Relaxed structures from a DFT study of F in place of O at the head-to-tail 90° domain wall on (101) in tetragonal PbTiO3

They can include metastable forms and reference structures, such as a clean host or a free molecule. Learned potentials proposed many of the starting structures, and made any amorphous part.

The defect with the wall at one place (FO155Pb52Ti52, charge +1), relaxed in r2SCAN+rVV10:
260
Lattice="5.7218 7.7498 0 -5.7218 7.7498 0 3.3436 -0.0001 37.0891" pbc="T T T"
O -4.185 5.813 0.411
O 1.537 5.813 0.411
O -4.185 9.688 0.411
O 1.537 9.688 0.411
O -1.316 1.938 0.471
O -1.316 5.813 0.47
O -1.316 9.688 0.47
O -1.316 13.563 0.471
O 0.134 3.876 1.837
O 0.134 7.751 1.837
O 5.856 7.751 1.837
O 0.134 11.626 1.837
Ti -0.054 1.939 2.095
Ti -0.054 5.813 2.095
Ti -0.054 9.688 2.095
Ti -0.054 13.563 2.095
Pb 2.711 3.876 2.223
Pb -3.011 7.751 2.223
Pb 2.711 7.751 2.223
Pb 2.711 11.626 2.223
O 1.483 1.939 3.274
O -1.376 5.814 3.287
O 1.484 5.813 3.274
O 4.346 5.814 3.288
O -1.376 9.688 3.287
O 1.483 9.688 3.274
O 4.346 9.688 3.288
O 1.483 13.563 3.274
O 2.8 3.876 4.692
O -2.922 7.751 4.692
O 2.799 7.751 4.692
O 2.8 11.626 4.692
Ti -3.175 5.814 4.955
Ti 2.546 5.814 4.956
Ti -3.175 9.689 4.955
Ti 2.546 9.689 4.956
Pb -0.432 3.876 5.061
Pb -0.432 7.751 5.061
Pb 5.29 7.751 5.062
Pb -0.432 11.627 5.061
O 1.24 1.939 6.139
O -1.614 5.814 6.132
O 1.239 5.813 6.139
O 4.107 5.814 6.133
O -1.614 9.688 6.132
O 1.239 9.689 6.139
O 4.107 9.688 6.133
O 1.24 13.564 6.139
O -0.309 3.876 7.558
O -0.308 7.751 7.559
O 5.414 7.751 7.56
O -0.309 11.627 7.558
Ti -0.573 1.939 7.811
Ti -0.572 5.814 7.809
Ti -0.572 9.689 7.809
Ti -0.573 13.564 7.811
Pb 2.167 3.876 7.921
Pb -3.555 7.751 7.923
Pb 2.168 7.752 7.921
Pb 2.167 11.627 7.922
O 1 1.941 8.988
O -1.873 5.814 9
O 1 5.813 8.987
O 3.849 5.815 9.002
O -1.873 9.689 9
O 1 9.69 8.987
O 3.849 9.688 9.002
O 1 13.562 8.988
O 2.3 3.877 10.419
O -3.425 7.752 10.417
O 2.297 7.752 10.415
O 2.299 11.626 10.419
Ti 2.037 1.94 10.668
Ti 2.037 5.814 10.666
Ti 2.037 9.689 10.667
Ti 2.037 13.563 10.668
Pb -0.949 3.88 10.765
Pb -0.95 7.751 10.763
Pb 4.771 7.752 10.768
Pb -0.949 11.623 10.764
O -2.114 5.816 11.844
O -2.113 9.688 11.844
O 0.727 1.938 11.856
O 0.727 5.814 11.852
O 3.608 5.82 11.85
O 0.727 9.69 11.852
O 3.608 9.684 11.851
O 0.727 13.566 11.856
O -0.804 3.874 13.264
O -0.802 7.751 13.269
O 4.926 7.752 13.289
O -0.804 11.629 13.264
Ti -1.017 5.815 13.515
Ti 4.706 5.805 13.51
Ti -1.017 9.686 13.514
Ti 4.706 9.696 13.511
Pb 1.723 3.879 13.61
Pb 1.713 7.75 13.605
Pb -3.992 7.75 13.593
Pb 1.723 11.62 13.61
O 0.528 1.944 14.678
O -2.343 5.801 14.724
O 0.521 5.802 14.676
O 3.385 5.82 14.734
O -2.343 9.702 14.724
O 0.521 9.703 14.676
O 3.385 9.686 14.734
O 0.527 13.562 14.678
O 1.888 3.882 16.101
O -3.843 7.751 16.062
O 1.882 7.751 16.065
O 1.887 11.621 16.101
Ti 1.9 1.932 16.342
Pb 4.792 7.742 16.299
Ti 1.901 13.566 16.342
Pb -0.927 3.942 16.385
Ti 1.943 5.817 16.355
Pb -0.929 7.747 16.417
Ti 1.944 9.681 16.355
Pb -0.926 11.548 16.383
O 0.427 1.901 17.517
O -2.405 5.817 17.503
O 0.444 5.821 17.511
O 3.339 5.867 17.531
O 3.338 9.638 17.531
O -2.405 9.685 17.502
O 0.443 9.681 17.511
O 0.427 13.604 17.516
O -0.921 3.897 18.904
O -0.93 7.75 18.898
F 4.836 7.751 18.937
O -0.92 11.603 18.903
Ti 4.978 5.682 19.143
Ti 4.978 9.818 19.144
Ti -0.729 5.847 19.174
Ti -0.729 9.652 19.173
Pb 2.208 3.853 19.307
Pb -3.501 7.748 19.296
Pb 2.151 7.749 19.317
Pb 2.207 11.645 19.308
O 0.586 1.957 20.313
O -2.268 5.816 20.335
O 0.603 5.835 20.34
O 3.468 5.846 20.323
O -2.268 9.685 20.335
O 0.603 9.666 20.34
O 3.468 9.654 20.323
O 0.586 13.544 20.312
O 2.157 3.88 21.742
O 2.157 11.62 21.742
O -3.58 7.75 21.753
O 2.14 7.75 21.763
Ti 2.392 1.936 22.044
Ti 2.397 5.814 22.037
Ti 2.397 9.685 22.037
Ti 2.392 13.564 22.044
Pb -0.358 3.88 22.189
Pb -0.36 7.75 22.196
Pb 5.36 7.749 22.167
Pb -0.358 11.619 22.189
O 0.837 1.946 23.197
O -2.015 5.814 23.21
O 0.844 5.808 23.209
O 3.714 5.813 23.201
O -2.015 9.686 23.21
O 0.844 9.692 23.209
O 3.714 9.686 23.202
O 0.837 13.554 23.197
O -0.46 3.875 24.632
O -0.453 7.75 24.635
O 5.267 7.75 24.615
O -0.46 11.625 24.631
Ti -0.208 5.811 24.919
Ti 5.509 5.814 24.911
Ti -0.208 9.688 24.919
Ti 5.509 9.685 24.911
Pb 2.76 3.874 25.047
Pb 2.76 7.75 25.044
Pb 2.76 11.626 25.047
Pb -2.963 7.75 25.05
O 1.104 1.935 26.076
O -1.768 5.813 26.077
O 1.106 5.81 26.085
O 3.953 5.817 26.073
O -1.768 9.687 26.077
O 1.106 9.689 26.085
O 3.953 9.683 26.073
O 1.104 13.565 26.076
O 2.654 3.875 27.499
O -3.069 7.75 27.502
O 2.65 7.75 27.501
O 2.654 11.625 27.499
Ti 2.9 1.938 27.782
Ti 2.897 5.813 27.78
Ti 2.897 9.687 27.78
Ti 2.9 13.562 27.782
Pb 0.15 3.874 27.911
Pb 0.15 7.75 27.912
Pb 5.872 7.75 27.911
Pb 0.15 11.626 27.912
O 1.339 1.938 28.944
O 1.339 5.811 28.945
O 4.212 5.813 28.95
O 1.339 9.688 28.945
O 4.212 9.687 28.949
O 1.339 13.561 28.944
O -1.509 5.812 28.952
O -1.509 9.688 28.952
O 0.035 3.875 30.37
O 0.036 7.75 30.37
O 5.758 7.75 30.369
O 0.036 11.625 30.37
Ti 0.282 5.812 30.647
Ti 6.004 5.813 30.646
Ti 0.282 9.688 30.647
Ti 6.004 9.688 30.646
Pb 3.26 3.876 30.771
Pb -2.462 7.75 30.771
Pb 3.259 7.75 30.77
Pb 3.26 11.625 30.77
O 1.596 1.938 31.818
O -1.279 5.813 31.812
O 1.596 5.812 31.818
O 4.442 5.813 31.811
O -1.279 9.688 31.812
O 1.596 9.688 31.818
O 4.442 9.687 31.811
O 1.597 13.563 31.818
O 3.137 3.875 33.236
O -2.585 7.75 33.236
O 3.136 7.75 33.236
O 3.137 11.625 33.236
Ti 3.375 1.938 33.509
Ti 3.374 5.813 33.509
Ti 3.374 9.688 33.509
Ti 3.375 13.563 33.509
Pb 0.638 3.875 33.624
Pb 0.638 7.75 33.623
Pb 6.359 7.751 33.624
Pb 0.638 11.625 33.623
O 1.815 1.938 34.672
O -1.03 5.813 34.688
O 1.815 5.813 34.672
O 4.691 5.813 34.688
O -1.03 9.688 34.688
O 1.815 9.688 34.672
O 4.691 9.688 34.688
O 1.815 13.563 34.672
O 0.492 3.875 36.083
O 0.492 7.75 36.083
O 6.213 7.75 36.083
O 0.492 11.625 36.083
Ti 0.67 5.813 36.366
Ti 6.392 5.813 36.366
Ti 0.67 9.688 36.366
Ti 6.392 9.688 36.366
Pb 3.649 3.876 36.452
Pb -2.073 7.751 36.452
Pb 3.649 7.751 36.452
Pb 3.649 11.626 36.452

The defect with the wall at one place (FO155Pb52Ti52, charge +1), relaxed in r2SCAN+rVV10:
260
Lattice="5.7218 7.7498 0 -5.7218 7.7498 0 3.1135 -0.0001 37.0891" pbc="T T T"
O 1.318 1.938 0.409
O 1.318 5.813 0.408
O 1.318 9.688 0.408
O 1.318 13.563 0.408
O -1.534 5.813 0.468
O 4.188 5.813 0.467
O -1.534 9.688 0.467
O 4.188 9.688 0.468
O -0.083 3.876 1.834
O -0.083 7.751 1.834
O 5.639 7.751 1.834
O -0.083 11.626 1.834
Ti -0.272 1.938 2.088
Ti -0.272 5.813 2.088
Ti -0.272 9.688 2.088
Ti -0.272 13.563 2.088
Pb 2.492 3.876 2.215
Pb -3.23 7.751 2.215
Pb 2.492 7.751 2.215
Pb 2.492 11.626 2.215
O 1.267 1.939 3.269
O -1.592 5.813 3.284
O 1.267 5.813 3.269
O 4.129 5.813 3.284
O -1.592 9.688 3.284
O 1.267 9.688 3.269
O 4.129 9.688 3.284
O 1.267 13.563 3.269
O 2.586 3.876 4.687
O -3.136 7.751 4.687
O 2.586 7.751 4.687
O 2.587 11.626 4.687
Ti -3.39 5.814 4.948
Ti 2.332 5.814 4.948
Ti -3.39 9.688 4.948
Ti 2.332 9.688 4.948
Pb -0.646 3.876 5.052
Pb -0.646 7.751 5.051
Pb 5.076 7.751 5.052
Pb -0.646 11.626 5.052
O 1.028 1.939 6.134
O -1.826 5.814 6.126
O 1.027 5.813 6.134
O 3.895 5.814 6.127
O -1.826 9.688 6.126
O 1.028 9.689 6.134
O 3.895 9.688 6.127
O 1.028 13.563 6.134
O -0.517 3.876 7.552
O -0.517 7.751 7.553
O 5.205 7.751 7.554
O -0.518 11.626 7.552
Ti -0.782 5.814 7.799
Ti 4.94 5.814 7.801
Ti -0.782 9.688 7.799
Ti 4.94 9.689 7.801
Pb 1.958 3.875 7.913
Pb -3.764 7.751 7.914
Pb 1.958 7.751 7.913
Pb 1.958 11.627 7.913
O 0.791 1.94 8.983
O -2.08 5.813 8.993
O 0.791 5.812 8.981
O 3.642 5.815 8.995
O -2.08 9.689 8.993
O 0.791 9.689 8.981
O 3.642 9.687 8.995
O 0.791 13.562 8.982
O 2.092 3.877 10.413
O -3.633 7.751 10.411
O 2.09 7.751 10.408
O 2.091 11.626 10.413
Ti 1.825 1.939 10.661
Ti 1.825 5.814 10.658
Ti 1.825 9.688 10.658
Ti 1.825 13.563 10.661
Pb -1.158 3.88 10.753
Pb -1.16 7.751 10.753
Pb 4.562 7.751 10.754
Pb -1.158 11.622 10.753
O -2.322 5.815 11.836
O 0.519 5.813 11.847
O 3.4 5.819 11.839
O -2.322 9.687 11.836
O 0.519 9.689 11.847
O 3.4 9.684 11.839
O 0.519 1.938 11.852
O 0.519 13.565 11.851
O -1.017 3.875 13.261
O -1.015 7.751 13.266
O 4.715 7.751 13.283
O -1.018 11.627 13.262
Ti -1.247 5.814 13.502
Ti 4.475 5.808 13.495
Ti -1.247 9.687 13.502
Ti 4.474 9.694 13.495
Pb 1.482 3.877 13.614
Pb -4.235 7.75 13.605
Pb 1.472 7.75 13.605
Pb 1.482 11.623 13.614
O 0.31 1.95 14.684
O -2.561 5.803 14.705
O 0.305 5.805 14.686
O 3.167 5.821 14.711
O -2.562 9.699 14.704
O 0.305 9.697 14.686
O 3.166 9.682 14.711
O 0.311 13.553 14.683
O 1.643 3.883 16.107
O -4.102 7.751 16.08
O 1.633 7.751 16.067
O 1.642 11.619 16.107
Pb 4.196 7.748 16.3
Ti 1.456 1.929 16.364
Pb -1.511 3.922 16.375
Ti 1.486 5.813 16.372
Pb -1.494 7.749 16.407
Ti 1.486 9.687 16.372
Pb -1.51 11.575 16.373
Ti 1.456 13.571 16.364
O 0.074 1.912 17.55
O -2.759 5.817 17.497
O 0.091 5.823 17.545
O 2.985 5.864 17.521
O 2.985 9.639 17.521
O -2.758 9.684 17.497
O 0.091 9.678 17.545
O 0.074 13.591 17.549
O 4.378 3.853 18.922
O -1.35 7.75 18.912
F 4.423 7.751 18.948
O 4.378 11.647 18.923
Ti 4.553 5.679 19.148
Ti 4.553 9.822 19.149
Ti -1.151 5.849 19.176
Ti -1.151 9.651 19.175
Pb 1.792 3.85 19.32
Pb -3.916 7.749 19.313
Pb 1.741 7.75 19.325
Pb 1.791 11.65 19.321
O 3.026 1.933 20.342
O 3.039 5.846 20.328
O 5.875 5.795 20.329
O 3.04 9.654 20.329
O 5.875 9.706 20.331
O 3.026 13.568 20.343
O 0.171 5.836 20.355
O 0.171 9.665 20.355
O 1.727 3.88 21.75
O 7.434 7.75 21.764
O 1.709 7.75 21.769
O 1.727 11.621 21.75
Ti 1.97 5.815 22.044
Ti 1.97 9.685 22.044
Ti 1.967 1.936 22.052
Ti 1.967 13.564 22.053
Pb -0.778 3.88 22.19
Pb 4.94 7.749 22.167
Pb -0.781 7.75 22.196
Pb -0.778 11.62 22.19
O 3.278 1.937 23.219
O 0.415 5.809 23.216
O 3.283 5.814 23.209
O 6.131 5.804 23.206
O 0.416 9.692 23.217
O 3.283 9.686 23.21
O 6.131 9.696 23.206
O 3.278 13.563 23.22
O 4.828 3.875 24.639
O 4.833 7.75 24.623
O -0.888 7.75 24.642
O 4.827 11.625 24.639
Ti -0.643 5.812 24.922
Ti 5.075 5.814 24.916
Ti -0.643 9.688 24.922
Ti 5.075 9.686 24.915
Pb 2.327 3.875 25.05
Pb 2.327 7.75 25.046
Pb 2.327 11.625 25.05
Pb -3.396 7.75 25.053
O 3.517 1.937 26.082
O 0.669 5.811 26.091
O 3.516 5.817 26.078
O 6.389 5.815 26.084
O 0.669 9.689 26.092
O 3.516 9.683 26.078
O 6.389 9.685 26.083
O 3.517 13.563 26.082
O 2.214 3.875 27.504
O 2.211 7.75 27.505
O 7.934 7.75 27.507
O 2.213 11.625 27.504
Ti 2.459 1.938 27.784
Ti 2.457 5.813 27.782
Ti 2.457 9.687 27.782
Ti 2.459 13.562 27.784
Pb -0.29 3.874 27.911
Pb -0.289 7.75 27.911
Pb 5.432 7.75 27.911
Pb -0.289 11.626 27.911
O 0.898 5.812 28.948
O 6.619 5.812 28.947
O 0.898 9.688 28.948
O 6.619 9.688 28.947
O 3.771 1.938 28.956
O 3.771 5.813 28.953
O 3.771 9.687 28.953
O 3.771 13.562 28.956
O 5.314 3.876 30.372
O -0.408 7.75 30.373
O 5.314 7.75 30.371
O 5.313 11.625 30.372
Ti -0.161 5.812 30.646
Ti 5.561 5.813 30.646
Ti -0.161 9.688 30.646
Ti 5.561 9.688 30.646
Pb 2.817 3.876 30.768
Pb -2.905 7.75 30.768
Pb 2.817 7.75 30.767
Pb 2.817 11.625 30.767
O 3.998 1.938 31.813
O 1.152 5.812 31.82
O 3.998 5.813 31.812
O 6.874 5.813 31.819
O 1.152 9.688 31.82
O 3.998 9.687 31.812
O 6.874 9.688 31.819
O 3.998 13.562 31.813
O 2.69 3.875 33.236
O 2.689 7.75 33.236
O 8.411 7.75 33.236
O 2.689 11.625 33.236
Ti 2.928 1.938 33.506
Ti 2.927 5.813 33.506
Ti 2.927 9.688 33.506
Ti 2.928 13.563 33.506
Pb 0.191 3.875 33.619
Pb 0.191 7.75 33.619
Pb 5.913 7.75 33.619
Pb 0.191 11.625 33.619
O 4.244 1.938 34.687
O 1.368 5.813 34.671
O 4.244 5.813 34.687
O 7.09 5.813 34.671
O 1.368 9.688 34.671
O 4.244 9.688 34.687
O 7.09 9.688 34.671
O 4.244 13.562 34.687
O 5.764 3.876 36.081
O 0.043 7.75 36.081
O 5.764 7.75 36.081
O 5.765 11.625 36.081
Pb 3.2 3.876 36.445
Ti 0.221 5.813 36.361
Ti 5.943 5.813 36.361
Pb -2.521 7.751 36.445
Pb 3.2 7.751 36.445
Ti 0.221 9.688 36.361
Ti 5.943 9.688 36.361
Pb 3.2 11.626 36.445

The defect with the wall at one place (FO155Pb52Ti52, charge +1), relaxed in r2SCAN+rVV10:
260
Lattice="5.7218 7.7498 0 -5.7218 7.7498 0 2.8701 -0.0001 37.0891" pbc="T T T"
O 1.33 1.938 0.408
O 1.33 5.813 0.408
O 1.33 9.688 0.408
O 1.33 13.563 0.408
O -1.522 5.813 0.466
O 4.2 5.813 0.467
O -1.522 9.688 0.466
O 4.2 9.688 0.466
O -0.071 3.875 1.833
O -0.071 7.75 1.833
O 5.651 7.75 1.833
O -0.071 11.625 1.833
Ti -0.26 1.938 2.088
Ti -0.26 5.813 2.088
Ti -0.26 9.688 2.088
Ti -0.26 13.563 2.088
Pb 2.504 3.876 2.216
Pb -3.218 7.75 2.215
Pb 2.503 7.75 2.216
Pb 2.504 11.625 2.216
O 1.279 1.938 3.269
O -1.581 5.813 3.283
O 1.279 5.813 3.269
O 4.141 5.813 3.283
O -1.581 9.688 3.283
O 1.279 9.688 3.269
O 4.141 9.688 3.283
O 1.279 13.563 3.269
O 2.598 3.876 4.687
O -3.124 7.75 4.687
O 2.598 7.75 4.687
O 2.598 11.625 4.687
Ti -3.377 5.813 4.948
Ti 2.344 5.813 4.948
Ti -3.377 9.688 4.948
Ti 2.344 9.688 4.948
Pb -0.633 3.875 5.052
Pb -0.633 7.75 5.052
Pb 5.088 7.75 5.053
Pb -0.633 11.626 5.052
O 1.04 1.938 6.134
O -1.814 5.813 6.125
O 1.04 5.813 6.134
O 3.907 5.814 6.125
O -1.814 9.688 6.125
O 1.04 9.688 6.134
O 3.907 9.687 6.125
O 1.04 13.563 6.134
O -0.506 3.875 7.551
O -0.505 7.751 7.552
O 5.217 7.75 7.553
O -0.506 11.626 7.551
Ti -0.77 1.938 7.8
Ti -0.77 5.813 7.798
Ti -0.77 9.688 7.799
Ti -0.77 13.563 7.8
Pb 1.971 3.875 7.914
Pb -3.751 7.751 7.915
Pb 1.971 7.751 7.914
Pb 1.971 11.626 7.914
O 0.801 1.939 8.983
O -2.07 5.813 8.991
O 0.801 5.812 8.982
O 3.652 5.814 8.992
O -2.07 9.688 8.991
O 0.801 9.689 8.982
O 3.652 9.687 8.992
O 0.801 13.562 8.983
O 2.106 3.876 10.412
O -3.619 7.751 10.409
O 2.104 7.751 10.408
O 2.106 11.625 10.412
Ti 1.837 1.938 10.659
Ti 1.837 5.813 10.657
Ti 1.837 9.688 10.657
Ti 1.837 13.563 10.659
Pb -1.145 3.878 10.753
Pb -1.146 7.751 10.753
Pb 4.576 7.751 10.754
Pb -1.145 11.623 10.753
O -2.306 5.815 11.832
O 0.537 5.813 11.849
O 3.416 5.818 11.834
O -2.306 9.686 11.832
O 0.537 9.689 11.85
O 3.416 9.684 11.834
O 0.537 1.938 11.853
O 0.537 13.564 11.853
O -1.002 3.875 13.26
O -1 7.751 13.266
O 4.729 7.751 13.277
O -1.003 11.627 13.26
Ti -1.252 5.814 13.498
Ti 4.47 5.809 13.494
Ti -1.252 9.688 13.498
Ti 4.47 9.693 13.494
Pb 1.473 3.875 13.621
Pb -4.245 7.751 13.618
Pb 1.465 7.751 13.611
Pb 1.473 11.627 13.622
O 0.313 1.949 14.693
O -2.557 5.803 14.695
O 0.31 5.804 14.694
O 3.169 5.82 14.701
O -2.557 9.699 14.695
O 0.309 9.698 14.694
O 3.169 9.682 14.7
O 0.313 13.553 14.694
O 1.622 3.881 16.128
O -4.119 7.751 16.102
O 1.612 7.751 16.085
O 1.621 11.622 16.128
Pb 4.091 7.75 16.325
Ti 1.366 1.931 16.387
Pb -1.621 3.917 16.388
Ti 1.387 5.814 16.384
Pb -1.613 7.75 16.418
Ti 1.387 9.687 16.384
Pb -1.621 11.583 16.388
Ti 1.366 13.571 16.387
O -2.792 5.818 17.513
O 2.949 5.864 17.534
O 2.949 9.639 17.534
O -2.792 9.684 17.513
O 0.028 1.912 17.572
O 0.047 5.819 17.564
O 0.047 9.683 17.564
O 0.027 13.59 17.572
O 4.275 3.858 18.931
O -1.437 7.751 18.921
O 4.276 11.644 18.931
F 4.298 7.751 18.958
Ti 4.301 5.677 19.156
Ti -1.408 5.852 19.189
Ti -1.407 9.649 19.189
Ti 4.301 9.825 19.156
Pb 1.459 3.859 19.327
Pb 1.434 7.749 19.319
Pb 7.202 7.75 19.328
Pb 1.459 11.641 19.328
O -0.006 5.823 20.344
O 2.855 5.828 20.344
O 5.702 5.825 20.318
O -0.006 9.68 20.345
O 2.855 9.674 20.345
O 5.702 9.677 20.318
O 2.848 1.929 20.358
O 2.848 13.573 20.359
O 1.488 3.874 21.743
O 1.489 11.627 21.744
O 1.483 7.751 21.758
O 7.207 7.751 21.759
Ti 1.709 1.937 22.049
Ti 1.713 5.815 22.036
Ti 1.713 9.685 22.037
Ti 1.71 13.564 22.049
Pb -1.043 3.881 22.184
Pb -1.041 7.75 22.188
Pb 4.678 7.75 22.156
Pb -1.043 11.619 22.185
O 3.027 1.94 23.217
O 0.168 5.81 23.208
O 3.029 5.811 23.206
O 5.884 5.809 23.202
O 0.168 9.692 23.208
O 3.029 9.691 23.206
O 5.884 9.692 23.201
O 3.027 13.562 23.217
O 4.579 3.876 24.629
O -1.139 7.75 24.631
O 4.579 7.75 24.617
O 4.578 11.625 24.629
Ti -0.897 5.812 24.916
Ti 4.822 5.816 24.91
Ti -0.897 9.689 24.916
Ti 4.822 9.685 24.91
Pb 2.074 3.876 25.043
Pb -3.648 7.75 25.047
Pb 2.075 7.75 25.039
Pb 2.074 11.625 25.044
O 3.268 1.938 26.077
O 0.417 5.811 26.083
O 3.266 5.816 26.072
O 6.137 5.816 26.077
O 0.417 9.689 26.083
O 3.266 9.685 26.072
O 6.137 9.685 26.077
O 3.268 13.563 26.077
O 1.965 3.875 27.499
O 1.963 7.75 27.499
O 7.686 7.75 27.501
O 1.965 11.625 27.499
Ti 2.212 1.938 27.78
Ti 2.21 5.813 27.778
Ti 2.21 9.687 27.778
Ti 2.212 13.562 27.78
Pb -0.536 3.874 27.907
Pb -0.536 7.75 27.907
Pb 5.185 7.75 27.907
Pb -0.536 11.626 27.907
O 0.651 5.812 28.942
O 3.523 5.813 28.948
O 6.373 5.812 28.942
O 0.651 9.688 28.943
O 3.523 9.687 28.948
O 6.372 9.688 28.942
O 3.524 1.939 28.951
O 3.524 13.562 28.951
O 5.07 3.876 30.368
O -0.651 7.75 30.368
O 5.071 7.75 30.368
O 5.07 11.625 30.368
Ti -0.403 5.812 30.643
Ti 5.319 5.813 30.643
Ti -0.403 9.688 30.643
Ti 5.319 9.688 30.643
Pb 2.575 3.876 30.766
Pb -3.147 7.75 30.766
Pb 2.575 7.75 30.765
Pb 2.575 11.625 30.765
O 3.757 1.938 31.809
O 0.91 5.812 31.816
O 3.757 5.813 31.809
O 6.632 5.813 31.816
O 0.91 9.688 31.816
O 3.757 9.687 31.809
O 6.632 9.688 31.815
O 3.757 13.562 31.809
O 2.452 3.875 33.234
O 2.452 7.75 33.234
O 8.174 7.75 33.234
O 2.452 11.625 33.234
Ti 2.692 1.938 33.505
Ti 2.691 5.813 33.505
Ti 2.691 9.688 33.505
Ti 2.692 13.562 33.505
Pb -0.045 3.875 33.618
Pb -0.045 7.75 33.618
Pb 5.677 7.75 33.618
Pb -0.045 11.625 33.618
O 4.008 1.938 34.685
O 1.132 5.813 34.669
O 4.008 5.813 34.685
O 6.854 5.813 34.669
O 1.132 9.688 34.669
O 4.008 9.688 34.685
O 6.854 9.688 34.669
O 4.008 13.562 34.685
O 5.532 3.875 36.081
O -0.19 7.75 36.081
O 5.532 7.75 36.081
O 5.532 11.625 36.081
Pb 2.968 3.875 36.445
Ti -0.011 5.813 36.361
Ti 5.71 5.813 36.361
Pb -2.754 7.75 36.445
Pb 2.968 7.75 36.445
Ti -0.011 9.688 36.361
Ti 5.711 9.688 36.361
Pb 2.968 11.625 36.445
